Relaxed crystal structures

UCoNi (Imma), no spin, relaxed in r2SCAN:
{"group": "Imma", "cell": {"a": 4.71, "b": 5.057, "c": 6.907}, "sites": [["U", "4e", 0, 0.25, 0.6406], ["Co", "4a", 0, 0, 0], ["Ni", "4c", 0.25, 0.25, 0.25]]}

ThCo2Ni3 (Cmmm), relaxed in r2SCAN:
{"group": "Cmmm", "cell": {"a": 4.754, "b": 8.763, "c": 4.012}, "sites": [["Th", "2a", 0, 0, 0], ["Co", "4f", 0.25, 0.25, 0.5], ["Ni", "2c", 0.5, 0, 0.5], ["Ni", "4i", 0, 0.3299, 0]]}
